Relaxed structures from a DFT study of gaseous Ge(tBu)Cl3; name: (tert-butyl)trichlorogermane

They can include metastable forms and fragments. An ion may have rearranged or come apart. Learned potentials proposed many of the starting structures.

The neutral form of Ge(tBu)Cl3 (4 C, 3 Cl, 1 Ge and 9 H atoms, singlet), relaxed in ωB97X-D3(BJ):
17
pbc="F F F"
Ge -1.518 0.131 0.861
C -0.117 -0.656 -1.46
C 0.172 -0.015 -0.097
C 1.11 -0.893 0.738
C 0.74 1.4 -0.262
H -0.812 -0.045 -2.058
H -0.55 -1.663 -1.352
H 0.824 -0.752 -2.027
H 0.699 -1.904 0.884
H 1.303 -0.454 1.73
H 2.078 -0.994 0.219
H 0.927 1.879 0.711
H 0.06 2.046 -0.84
H 1.7 1.349 -0.804
Cl -2.92 1.355 -0.183
Cl -1.26 0.99 2.798
Cl -2.435 -1.775 1.141

The cation of Ge(tBu)Cl3 (4 C, 3 Cl, 1 Ge and 9 H atoms, charge +1, doublet), relaxed in ωB97X-D3(BJ):
17
pbc="F F F"
Ge 1.085 1.007 1.205
C -0.849 0.918 -1.019
C -0.216 -0.201 -0.24
C 0.844 -1.004 -0.938
C -1.09 -0.929 0.741
H -1.478 1.574 -0.402
H -1.521 0.427 -1.752
H -0.123 1.508 -1.596
H 1.374 -1.695 -0.268
H 1.558 -0.386 -1.499
H 0.305 -1.626 -1.682
H -1.763 -1.563 0.127
H -1.732 -0.259 1.33
H -0.53 -1.606 1.401
Cl 2.353 2.101 -0.033
Cl -0.272 2.17 2.273
Cl 2.055 -0.436 2.352

The anion of Ge(tBu)Cl3 (4 C, 3 Cl, 1 Ge and 9 H atoms, charge -1, doublet), relaxed in ωB97X-D3(BJ):
17
pbc="F F F"
Ge -1.584 0.041 1.033
C -0.14 -0.65 -1.41
C 0.124 -0.031 -0.034
C 1.096 -0.903 0.767
C 0.694 1.38 -0.213
H -0.876 -0.058 -1.978
H -0.525 -1.676 -1.328
H 0.802 -0.674 -1.992
H 0.696 -1.921 0.906
H 1.293 -0.47 1.762
H 2.064 -0.987 0.236
H 0.923 1.852 0.753
H -0.016 2.032 -0.746
H 1.626 1.33 -0.809
Cl -2.866 1.34 -0.263
Cl -0.892 1.551 2.76
Cl -2.419 -2.155 0.556

The neutral form of Ge(tBu)Cl2 (4 C, 2 Cl, 1 Ge and 9 H atoms, doublet), relaxed in ωB97X-D3(BJ):
16
pbc="F F F"
Ge -1.572 -0.339 1.14
C -0.587 0.44 -1.44
C -0.028 -0.09 -0.117
C 0.923 0.923 0.529
C 0.649 -1.451 -0.296
H -1.116 1.396 -1.303
H 0.242 0.611 -2.149
H -1.283 -0.276 -1.906
H 0.435 1.896 0.689
H 1.305 0.564 1.497
H 1.787 1.081 -0.14
H -0.033 -2.19 -0.747
H 1.009 -1.854 0.663
H 1.519 -1.345 -0.966
Cl -2.464 1.604 1.491
Cl -0.787 -0.972 3.057

The cation of Ge(tBu)Cl2 (4 C, 2 Cl, 1 Ge and 9 H atoms, charge +1, singlet), relaxed in ωB97X-D3(BJ):
16
pbc="F F F"
Ge -1.571 0.128 0.98
C -0.189 0.619 -1.449
C 0.091 0.029 -0.063
C 1.169 0.798 0.71
C 0.394 -1.481 -0.125
H -0.433 1.692 -1.405
H 0.727 0.51 -2.052
H -0.998 0.09 -1.974
H 0.949 1.874 0.777
H 1.323 0.399 1.724
H 2.119 0.686 0.162
H -0.391 -2.049 -0.65
H 0.558 -1.92 0.872
H 1.328 -1.608 -0.698
Cl -3.46 0.166 0.146
Cl -1.615 0.068 3.045

The anion of Ge(tBu)Cl2 (4 C, 2 Cl, 1 Ge and 9 H atoms, charge -1, singlet), relaxed in ωB97X-D3(BJ):
16
pbc="F F F"
Ge -1.741 -0.5 1.024
C -0.579 0.434 -1.427
C -0.066 -0.09 -0.081
C 0.892 0.92 0.545
C 0.642 -1.434 -0.285
H -1.09 1.404 -1.305
H 0.255 0.573 -2.145
H -1.299 -0.267 -1.888
H 0.395 1.888 0.71
H 1.258 0.565 1.522
H 1.771 1.089 -0.113
H -0.041 -2.193 -0.71
H 1.023 -1.829 0.671
H 1.5 -1.333 -0.981
Cl -2.3 1.71 1.455
Cl -0.621 -0.94 3.007
